Relaxed crystal structures

YAl26B54 (P6/mmm), relaxed in r2SCAN:
{"group": "P6/mmm", "cell": {"a": 9.007, "c": 9.935}, "sites": [["Y", "1a", 0, 0, 0], ["Al", "6j", 0.3344, 0, 0], ["Al", "2c", "1/3", "2/3", 0], ["Al", "2e", 0, 0, 0.3362], ["Al", "12n", 0.3334, 0, 0.3349], ["Al", "4h", "1/3", "2/3", 0.333], ["B", "12o", 0.113, 0.226, 0.1777], ["B", "12o", 0.2233, 0.4466, 0.1702], ["B", "12o", 0.4444, 0.8888, 0.1688], ["B", "6m", 0.1112, 0.2224, 0.5], ["B", "6m", 0.2221, 0.4442, 0.5], ["B", "6m", 0.4444, 0.8888, 0.5]]}

NaAl26B54 (P6/mmm), relaxed in r2SCAN:
{"group": "P6/mmm", "cell": {"a": 8.997, "c": 9.801}, "sites": [["Na", "1a", 0, 0, 0], ["Al", "6j", 0.3285, 0, 0], ["Al", "2c", "1/3", "2/3", 0], ["Al", "2e", 0, 0, 0.3304], ["Al", "12n", 0.3327, 0, 0.3332], ["Al", "4h", "1/3", "2/3", 0.333], ["B", "12o", 0.1122, 0.2244, 0.171], ["B", "12o", 0.2229, 0.4458, 0.1679], ["B", "12o", 0.4445, 0.889, 0.1675], ["B", "6m", 0.111, 0.222, 0.5], ["B", "6m", 0.2221, 0.4442, 0.5], ["B", "6m", 0.4446, 0.8892, 0.5]]}

LuAl26B54 (P6/mmm), relaxed in r2SCAN:
{"group": "P6/mmm", "cell": {"a": 8.999, "c": 9.888}, "sites": [["Lu", "1a", 0, 0, 0], ["Al", "6j", 0.3325, 0, 0], ["Al", "2c", "1/3", "2/3", 0], ["Al", "2e", 0, 0, 0.3353], ["Al", "12n", 0.3331, 0, 0.3343], ["Al", "4h", "1/3", "2/3", 0.333], ["B", "12o", 0.1126, 0.2252, 0.1743], ["B", "12o", 0.2232, 0.4464, 0.1693], ["B", "12o", 0.4445, 0.889, 0.1681], ["B", "6m", 0.1112, 0.2224, 0.5], ["B", "6m", 0.2221, 0.4442, 0.5], ["B", "6m", 0.4444, 0.8888, 0.5]]}

UAl26B54 (P6/mmm), relaxed in r2SCAN:
{"group": "P6/mmm", "cell": {"a": 8.989, "c": 10.049}, "sites": [["U", "1a", 0, 0, 0], ["Al", "6j", 0.3331, 0, 0], ["Al", "2c", "1/3", "2/3", 0], ["Al", "2e", 0, 0, 0.3398], ["Al", "12n", 0.3335, 0, 0.3361], ["Al", "4h", "1/3", "2/3", 0.333], ["B", "12o", 0.1124, 0.2248, 0.1847], ["B", "12o", 0.2232, 0.4464, 0.1724], ["B", "12o", 0.4444, 0.8888, 0.1693], ["B", "6m", 0.1113, 0.2226, 0.5], ["B", "6m", 0.222, 0.444, 0.5], ["B", "6m", 0.4443, 0.8886, 0.5]]}

UAl26B54 (P6/mmm), no spin, relaxed in r2SCAN:
{"group": "P6/mmm", "cell": {"a": 8.989, "c": 10.033}, "sites": [["U", "1a", 0, 0, 0], ["Al", "6j", 0.3331, 0, 0], ["Al", "2c", "1/3", "2/3", 0], ["Al", "2e", 0, 0, 0.3395], ["Al", "12n", 0.3335, 0, 0.336], ["Al", "4h", "1/3", "2/3", 0.3334], ["B", "12o", 0.1124, 0.2248, 0.1829], ["B", "12o", 0.2233, 0.4466, 0.172], ["B", "12o", 0.4445, 0.889, 0.1692], ["B", "6m", 0.1113, 0.2226, 0.5], ["B", "6m", 0.222, 0.444, 0.5], ["B", "6m", 0.4443, 0.8886, 0.5]]}

ZrAl26B54 (P6/mmm), relaxed in r2SCAN:
{"group": "P6/mmm", "cell": {"a": 8.988, "c": 9.899}, "sites": [["Zr", "1a", 0, 0, 0], ["Al", "6j", 0.3306, 0, 0], ["Al", "2c", "1/3", "2/3", 0], ["Al", "2e", 0, 0, 0.3358], ["Al", "12n", 0.3329, 0, 0.3343], ["Al", "4h", "1/3", "2/3", 0.3326], ["B", "12o", 0.1121, 0.2242, 0.1745], ["B", "12o", 0.223, 0.446, 0.1691], ["B", "12o", 0.4445, 0.889, 0.168], ["B", "6m", 0.1112, 0.2224, 0.5], ["B", "6m", 0.2221, 0.4442, 0.5], ["B", "6m", 0.4443, 0.8886, 0.5]]}

ScZrAl19B42 (Pm), relaxed in r2SCAN:
{"group": "Pm", "cell": {"a": 7.937, "b": 9.992, "c": 7.923, "beta": 119.85}, "sites": [["Zr", "1a", -0.0038, 0, -0.0032], ["Sc", "1a", 0.4296, 0, 0.2875], ["Al", "1a", 0.2864, 0, 0.8607], ["Al", "1a", 0.5758, 0, 0.7146], ["Al", "1a", 0.8524, 0, 0.5711], ["Al", "1a", 0.141, 0, 0.4246], ["Al", "1a", 0.7142, 0, 0.1429], ["Al", "2c", 0.0006, 0.3365, 0.0005], ["Al", "2c", 0.4283, 0.3346, 0.2857], ["Al", "2c", 0.2858, 0.3345, 0.8584], ["Al", "2c", 0.5721, 0.3349, 0.7141], ["Al", "2c", 0.8561, 0.3347, 0.5713], ["Al", "2c", 0.143, 0.3345, 0.4278], ["Al", "2c", 0.7142, 0.3348, 0.1431], ["B", "2c", 0.1897, 0.1773, 0.2391], ["B", "2c", 0.2394, 0.1771, 0.0473], ["B", "2c", 0.7589, 0.1773, 0.9512], ["B", "2c", 0.0474, 0.1768, 0.8071], ["B", "2c", 0.8096, 0.1787, 0.7615], ["B", "2c", 0.9492, 0.1765, 0.1906], ["B", "2c", 0.6187, 0.1754, 0.524], ["B", "2c", 0.4795, 0.1737, 0.0954], ["B", "2c", 0.6694, 0.1737, 0.3346], ["B", "2c", 0.3811, 0.174, 0.4791], ["B", "2c", 0.3324, 0.171, 0.6679], ["B", "2c", 0.9064, 0.1717, 0.3836], ["B", "2c", 0.5219, 0.1721, 0.9023], ["B", "2c", 0.0963, 0.1714, 0.6182], ["B", "1b", 0.1911, 0.5, 0.2384], ["B", "1b", 0.2376, 0.5, 0.0475], ["B", "1b", 0.7622, 0.5, 0.9531], ["B", "1b", 0.0473, 0.5, 0.81], ["B", "1b", 0.8089, 0.5, 0.7617], ["B", "1b", 0.9538, 0.5, 0.191], ["B", "1b", 0.6196, 0.5, 0.5242], ["B", "1b", 0.4749, 0.5, 0.095], ["B", "1b", 0.6663, 0.5, 0.3328], ["B", "1b", 0.3813, 0.5, 0.4757], ["B", "1b", 0.3337, 0.5, 0.6666], ["B", "1b", 0.9045, 0.5, 0.3804], ["B", "1b", 0.5244, 0.5, 0.9057], ["B", "1b", 0.0948, 0.5, 0.6194]]}

LuBeAl20B41 (P-6), relaxed in r2SCAN:
{"group": "P-6", "cell": {"a": 7.972, "c": 9.886}, "sites": [["Lu", "1a", 0, 0, 0], ["Al", "3j", 0.2868, 0.8583, 0], ["Al", "3j", 0.4278, 0.287, 0], ["Al", "2g", 0, 0, 0.3364], ["Al", "6l", 0.2849, 0.8547, 0.3368], ["Al", "6l", 0.4281, 0.2842, 0.3355], ["B", "6l", 0.1927, 0.2421, 0.175], ["B", "6l", 0.2421, 0.0492, 0.1747], ["B", "6l", 0.4788, 0.0959, 0.1702], ["B", "6l", 0.5211, 0.9038, 0.169], ["B", "2h", "1/3", "2/3", 0.1675], ["B", "2i", "2/3", "1/3", 0.1688], ["B", "3k", 0.1921, 0.2337, 0.5], ["B", "3k", 0.2349, 0.0424, 0.5], ["B", "3k", 0.4747, 0.0981, 0.5], ["B", "3k", 0.5331, 0.9168, 0.5], ["Be", "1d", "1/3", "2/3", 0.5], ["B", "1f", "2/3", "1/3", 0.5]]}

Lu2Al47B98 (P6/m), relaxed in r2SCAN:
{"group": "P6/m", "cell": {"a": 7.938, "c": 23.1}, "sites": [["Lu", "2e", 0, 0, 0.2853], ["Al", "1a", 0, 0, 0], ["Al", "6j", 0.4279, 0.2848, 0], ["Al", "2e", 0, 0, 0.1409], ["Al", "12l", 0.4283, 0.2856, 0.1419], ["Al", "12l", 0.4284, 0.2868, 0.2854], ["Al", "2e", 0, 0, 0.4294], ["Al", "12l", 0.4282, 0.2853, 0.4289], ["B", "12l", 0.1906, 0.2378, 0.0703], ["B", "12l", 0.4758, 0.0951, 0.071], ["B", "4h", "1/3", "2/3", 0.0709], ["B", "12l", 0.1925, 0.2417, 0.2101], ["B", "12l", 0.4786, 0.0959, 0.2125], ["B", "4h", "1/3", "2/3", 0.2129], ["B", "12l", 0.1926, 0.2419, 0.3602], ["B", "12l", 0.4789, 0.0963, 0.3583], ["B", "4h", "1/3", "2/3", 0.3577], ["B", "6k", 0.1909, 0.2375, 0.5], ["B", "6k", 0.4752, 0.0947, 0.5], ["B", "2d", "1/3", "2/3", 0.5]]}

LuScAl19B42 (Pm), relaxed in r2SCAN:
{"group": "Pm", "cell": {"a": 7.947, "b": 9.99, "c": 7.937, "beta": 119.87}, "sites": [["Lu", "1a", -0.0043, 0, -0.0036], ["Sc", "1a", 0.4321, 0, 0.2891], ["Al", "1a", 0.2884, 0, 0.8609], ["Al", "1a", 0.5718, 0, 0.7117], ["Al", "1a", 0.8531, 0, 0.5691], ["Al", "1a", 0.1423, 0, 0.4267], ["Al", "1a", 0.7124, 0, 0.143], ["Al", "2c", 0.0005, 0.3356, 0.0004], ["Al", "2c", 0.4283, 0.3348, 0.2856], ["Al", "2c", 0.2856, 0.3345, 0.8581], ["Al", "2c", 0.5721, 0.335, 0.714], ["Al", "2c", 0.8561, 0.335, 0.5712], ["Al", "2c", 0.1432, 0.3345, 0.4279], ["Al", "2c", 0.7141, 0.335, 0.143], ["B", "2c", 0.1903, 0.1767, 0.2401], ["B", "2c", 0.2403, 0.1767, 0.0474], ["B", "2c", 0.7579, 0.1771, 0.9506], ["B", "2c", 0.0477, 0.1764, 0.806], ["B", "2c", 0.8088, 0.1785, 0.7604], ["B", "2c", 0.9487, 0.1763, 0.1912], ["B", "2c", 0.6186, 0.176, 0.5236], ["B", "2c", 0.4798, 0.1741, 0.0954], ["B", "2c", 0.6694, 0.1743, 0.3346], ["B", "2c", 0.3817, 0.1742, 0.4794], ["B", "2c", 0.3324, 0.1712, 0.6678], ["B", "2c", 0.9063, 0.1724, 0.3836], ["B", "2c", 0.5215, 0.1724, 0.9024], ["B", "2c", 0.0961, 0.1718, 0.6175], ["B", "1b", 0.1912, 0.5, 0.2384], ["B", "1b", 0.2375, 0.5, 0.0475], ["B", "1b", 0.7623, 0.5, 0.9531], ["B", "1b", 0.0472, 0.5, 0.81], ["B", "1b", 0.809, 0.5, 0.7618], ["B", "1b", 0.9539, 0.5, 0.191], ["B", "1b", 0.6198, 0.5, 0.5242], ["B", "1b", 0.4747, 0.5, 0.0949], ["B", "1b", 0.6663, 0.5, 0.3328], ["B", "1b", 0.3813, 0.5, 0.4757], ["B", "1b", 0.3337, 0.5, 0.6664], ["B", "1b", 0.9046, 0.5, 0.3802], ["B", "1b", 0.5243, 0.5, 0.9055], ["B", "1b", 0.095, 0.5, 0.6196]]}

HfZrAl19B42 (Pm), relaxed in r2SCAN:
{"group": "Pm", "cell": {"a": 7.929, "b": 10.039, "c": 7.914, "beta": 119.84}, "sites": [["Zr", "1a", -0.0018, 0, -0.0021], ["Hf", "1a", 0.4296, 0, 0.2875], ["Al", "1a", 0.2869, 0, 0.8604], ["Al", "1a", 0.5753, 0, 0.7143], ["Al", "1a", 0.8525, 0, 0.5708], ["Al", "1a", 0.1412, 0, 0.4253], ["Al", "1a", 0.7138, 0, 0.1426], ["Al", "2c", 0.0004, 0.3369, 0.0001], ["Al", "2c", 0.428, 0.337, 0.2857], ["Al", "2c", 0.2858, 0.3348, 0.858], ["Al", "2c", 0.5721, 0.335, 0.7142], ["Al", "2c", 0.8563, 0.335, 0.5715], ["Al", "2c", 0.1427, 0.3348, 0.4278], ["Al", "2c", 0.7142, 0.3349, 0.143], ["B", "2c", 0.1899, 0.1795, 0.2387], ["B", "2c", 0.2392, 0.1795, 0.0478], ["B", "2c", 0.759, 0.1772, 0.9512], ["B", "2c", 0.0477, 0.1774, 0.8073], ["B", "2c", 0.8096, 0.1788, 0.7615], ["B", "2c", 0.9493, 0.1768, 0.1905], ["B", "2c", 0.6183, 0.1776, 0.5236], ["B", "2c", 0.4791, 0.1756, 0.0956], ["B", "2c", 0.6689, 0.1758, 0.3345], ["B", "2c", 0.381, 0.1761, 0.4784], ["B", "2c", 0.3321, 0.1717, 0.6674], ["B", "2c", 0.9062, 0.1723, 0.3837], ["B", "2c", 0.5219, 0.1723, 0.9022], ["B", "2c", 0.0962, 0.1719, 0.6183], ["B", "1b", 0.191, 0.5, 0.2384], ["B", "1b", 0.2375, 0.5, 0.0474], ["B", "1b", 0.7622, 0.5, 0.9529], ["B", "1b", 0.0473, 0.5, 0.81], ["B", "1b", 0.8089, 0.5, 0.7618], ["B", "1b", 0.9535, 0.5, 0.1908], ["B", "1b", 0.6198, 0.5, 0.5243], ["B", "1b", 0.4751, 0.5, 0.0951], ["B", "1b", 0.6665, 0.5, 0.333], ["B", "1b", 0.3812, 0.5, 0.4759], ["B", "1b", 0.3338, 0.5, 0.6668], ["B", "1b", 0.9044, 0.5, 0.3803], ["B", "1b", 0.5243, 0.5, 0.9057], ["B", "1b", 0.0948, 0.5, 0.6192]]}

TmAl26B54 (P6/mmm), relaxed in r2SCAN:
{"group": "P6/mmm", "cell": {"a": 9.003, "c": 9.906}, "sites": [["Tm", "1a", 0, 0, 0], ["Al", "6j", 0.3333, 0, 0], ["Al", "2c", "1/3", "2/3", 0], ["Al", "2e", 0, 0, 0.3355], ["Al", "12n", 0.3332, 0, 0.3345], ["Al", "4h", "1/3", "2/3", 0.333], ["B", "12o", 0.1128, 0.2256, 0.1755], ["B", "12o", 0.2233, 0.4466, 0.1696], ["B", "12o", 0.4445, 0.889, 0.1684], ["B", "6m", 0.1112, 0.2224, 0.5], ["B", "6m", 0.2221, 0.4442, 0.5], ["B", "6m", 0.4444, 0.8888, 0.5]]}

LuAl26B54 (P6/mmm), relaxed in PBEsol:
{"group": "P6/mmm", "cell": {"a": 9.012, "c": 9.864}, "sites": [["Lu", "1a", 0, 0, 0], ["Al", "6j", 0.3319, 0, 0], ["Al", "2c", "1/3", "2/3", 0], ["Al", "2e", 0, 0, 0.3352], ["Al", "12n", 0.3332, 0, 0.3342], ["Al", "4h", "1/3", "2/3", 0.333], ["B", "12o", 0.1125, 0.225, 0.1739], ["B", "12o", 0.2232, 0.4464, 0.169], ["B", "12o", 0.4445, 0.889, 0.1679], ["B", "6m", 0.1112, 0.2224, 0.5], ["B", "6m", 0.2221, 0.4442, 0.5], ["B", "6m", 0.4444, 0.8888, 0.5]]}

YbAl26B54 (P6/mmm), relaxed in PBEsol:
{"group": "P6/mmm", "cell": {"a": 9.012, "c": 9.862}, "sites": [["Yb", "1a", 0, 0, 0], ["Al", "6j", 0.3308, 0, 0], ["Al", "2c", "1/3", "2/3", 0], ["Al", "2e", 0, 0, 0.3341], ["Al", "12n", 0.333, 0, 0.3341], ["Al", "4h", "1/3", "2/3", 0.3329], ["B", "12o", 0.1126, 0.2252, 0.1741], ["B", "12o", 0.2233, 0.4466, 0.1695], ["B", "12o", 0.4445, 0.889, 0.1677], ["B", "6m", 0.1112, 0.2224, 0.5], ["B", "6m", 0.2221, 0.4442, 0.5], ["B", "6m", 0.4443, 0.8886, 0.5]]}

YbAl26B54 (P6/mmm), relaxed in r2SCAN:
{"group": "P6/mmm", "cell": {"a": 9.003, "c": 9.881}, "sites": [["Yb", "1a", 0, 0, 0], ["Al", "6j", 0.3314, 0, 0], ["Al", "2c", "1/3", "2/3", 0], ["Al", "2e", 0, 0, 0.3342], ["Al", "12n", 0.3329, 0, 0.3342], ["Al", "4h", "1/3", "2/3", 0.3329], ["B", "12o", 0.1127, 0.2254, 0.1747], ["B", "12o", 0.2233, 0.4466, 0.1697], ["B", "12o", 0.4445, 0.889, 0.1679], ["B", "6m", 0.1112, 0.2224, 0.5], ["B", "6m", 0.2221, 0.4442, 0.5], ["B", "6m", 0.4444, 0.8888, 0.5]]}

YbB6 (Pm-3m), relaxed in r2SCAN:
{"group": "Pm-3m", "cell": {"a": 4.111}, "sites": [["Yb", "1a", 0, 0, 0], ["B", "6f", 0.2006, 0.5, 0.5]]}

Yb2Al47B98 (P6/m), relaxed in r2SCAN:
{"group": "P6/m", "cell": {"a": 7.94, "c": 23.095}, "sites": [["Yb", "2e", 0, 0, 0.2854], ["Al", "1a", 0, 0, 0], ["Al", "6j", 0.4278, 0.2847, 0], ["Al", "2e", 0, 0, 0.1415], ["Al", "12l", 0.4281, 0.2855, 0.142], ["Al", "12l", 0.4271, 0.2861, 0.2854], ["Al", "2e", 0, 0, 0.4289], ["Al", "12l", 0.4281, 0.2851, 0.4288], ["B", "12l", 0.1906, 0.2378, 0.0704], ["B", "12l", 0.4757, 0.0951, 0.071], ["B", "4h", "1/3", "2/3", 0.0708], ["B", "12l", 0.1926, 0.242, 0.2099], ["B", "12l", 0.479, 0.0961, 0.2123], ["B", "4h", "1/3", "2/3", 0.2129], ["B", "12l", 0.1927, 0.2423, 0.3604], ["B", "12l", 0.4793, 0.0963, 0.3585], ["B", "4h", "1/3", "2/3", 0.3577], ["B", "6k", 0.1908, 0.2374, 0.5], ["B", "6k", 0.4751, 0.0947, 0.5], ["B", "2d", "1/3", "2/3", 0.5]]}

LuAl23B48 (R-3m), relaxed in PBEsol:
{"group": "R-3m", "cell": {"a": 10.396, "c": 19.813}, "sites": [["Lu", "3a", 0, 0, 0], ["Al", "18h", 0.1657, 0.8343, 0.0007], ["Al", "9e", 0.5, 0, 0], ["Al", "6c", 0, 0, 0.3351], ["Al", "3b", 0, 0, 0.5], ["Al", "18h", 0.1668, 0.8332, 0.4987], ["Al", "9d", 0.5, 0, 0.5], ["Al", "6c", 0, 0, 0.17], ["B", "36i", 0.1685, 0, 0.088], ["B", "36i", 0.3352, 0.0001, 0.0847], ["B", "36i", 0.5003, 0.167, 0.0812], ["B", "36i", 0.4997, 0.8331, 0.0841]]}

LuAl26B54 (R-3m), relaxed in PBEsol:
{"group": "R-3m", "cell": {"a": 15.603, "c": 9.871}, "sites": [["Lu", "3a", 0, 0, 0], ["Al", "18h", 0.1105, 0.8895, 0], ["Al", "18h", 0.2222, 0.7778, 0.0013], ["Al", "18h", 0.4445, 0.5555, 0.0012], ["Al", "6c", 0, 0, 0.3362], ["Al", "18f", 0.3325, 0, 0], ["B", "18g", 0.1109, 0, 0.5], ["B", "18g", 0.2216, 0, 0.5], ["B", "18g", 0.4445, 0, 0.5], ["B", "36i", 0.7793, 0.3333, 0.5078], ["B", "36i", 0.8901, 0.3334, 0.5027], ["B", "36i", 0.1109, 0.333, 0.4993]]}

LuAl23B48 (R-3m), relaxed in r2SCAN:
{"group": "R-3m", "cell": {"a": 10.385, "c": 19.861}, "sites": [["Lu", "3a", 0, 0, 0], ["Al", "18h", 0.166, 0.834, 0.0009], ["Al", "9e", 0.5, 0, 0], ["Al", "6c", 0, 0, 0.3353], ["Al", "3b", 0, 0, 0.5], ["Al", "18h", 0.1669, 0.8331, 0.4986], ["Al", "9d", 0.5, 0, 0.5], ["Al", "6c", 0, 0, 0.1703], ["B", "36i", 0.1686, 0, 0.0883], ["B", "36i", 0.3353, 0.0002, 0.0848], ["B", "36i", 0.5003, 0.167, 0.081], ["B", "36i", 0.4997, 0.8331, 0.0842]]}

LuAl23B48 (P6/mmm), relaxed in r2SCAN:
{"group": "P6/mmm", "cell": {"a": 5.995, "c": 19.885}, "sites": [["Lu", "1a", 0, 0, 0], ["Al", "3f", 0.5, 0, 0], ["Al", "2e", 0, 0, 0.171], ["Al", "6i", 0.5, 0, 0.1699], ["Al", "2e", 0, 0, 0.3357], ["Al", "6i", 0.5, 0, 0.3355], ["Al", "1b", 0, 0, 0.5], ["Al", "3g", 0.5, 0, 0.5], ["B", "12o", 0.1679, 0.3358, 0.0905], ["B", "4h", "1/3", "2/3", 0.0901], ["B", "12o", 0.1666, 0.3332, 0.2544], ["B", "4h", "1/3", "2/3", 0.2524], ["B", "12o", 0.1665, 0.333, 0.4182], ["B", "4h", "1/3", "2/3", 0.4177]]}

LuAl23B48 (P-62m), relaxed in r2SCAN:
{"group": "P-62m", "cell": {"a": 10.388, "c": 19.827}, "sites": [["Lu", "3f", 0.8276, 0, 0], ["Al", "3f", 0.3342, 0, 0], ["Al", "6j", 0.5008, 0.3343, 0], ["Al", "6i", 0.8335, 0, 0.1707], ["Al", "6i", 0.3332, 0, 0.1691], ["Al", "12l", 0.5001, 0.3336, 0.1687], ["Al", "6i", 0.8333, 0, 0.3357], ["Al", "6i", 0.3331, 0, 0.3349], ["Al", "12l", 0.4997, 0.3332, 0.3347], ["Al", "3g", 0.8331, 0, 0.5], ["Al", "3g", 0.3334, 0, 0.5], ["Al", "6k", 0.4998, 0.3333, 0.5], ["B", "2e", 0, 0, 0.0923], ["B", "6i", 0.1695, 0, 0.0915], ["B", "12l", 0.3373, 0.1689, 0.0905], ["B", "6i", 0.6635, 0, 0.0904], ["B", "6i", 0.498, 0, 0.0869], ["B", "12l", 0.5018, 0.1669, 0.0866], ["B", "4h", "1/3", "2/3", 0.0854], ["B", "2e", 0, 0, 0.2553], ["B", "6i", 0.1665, 0, 0.2542], ["B", "12l", 0.3331, 0.1665, 0.2534], ["B", "6i", 0.6668, 0, 0.2539], ["B", "6i", 0.5001, 0, 0.2519], ["B", "12l", 0.4998, 0.1668, 0.252], ["B", "4h", "1/3", "2/3", 0.2522], ["B", "2e", 0, 0, 0.4183], ["B", "6i", 0.1667, 0, 0.418], ["B", "12l", 0.3334, 0.1667, 0.4178], ["B", "6i", 0.6666, 0, 0.4179], ["B", "6i", 0.5001, 0, 0.4175], ["B", "12l", 0.5, 0.1667, 0.4175], ["B", "4h", "1/3", "2/3", 0.4175]]}
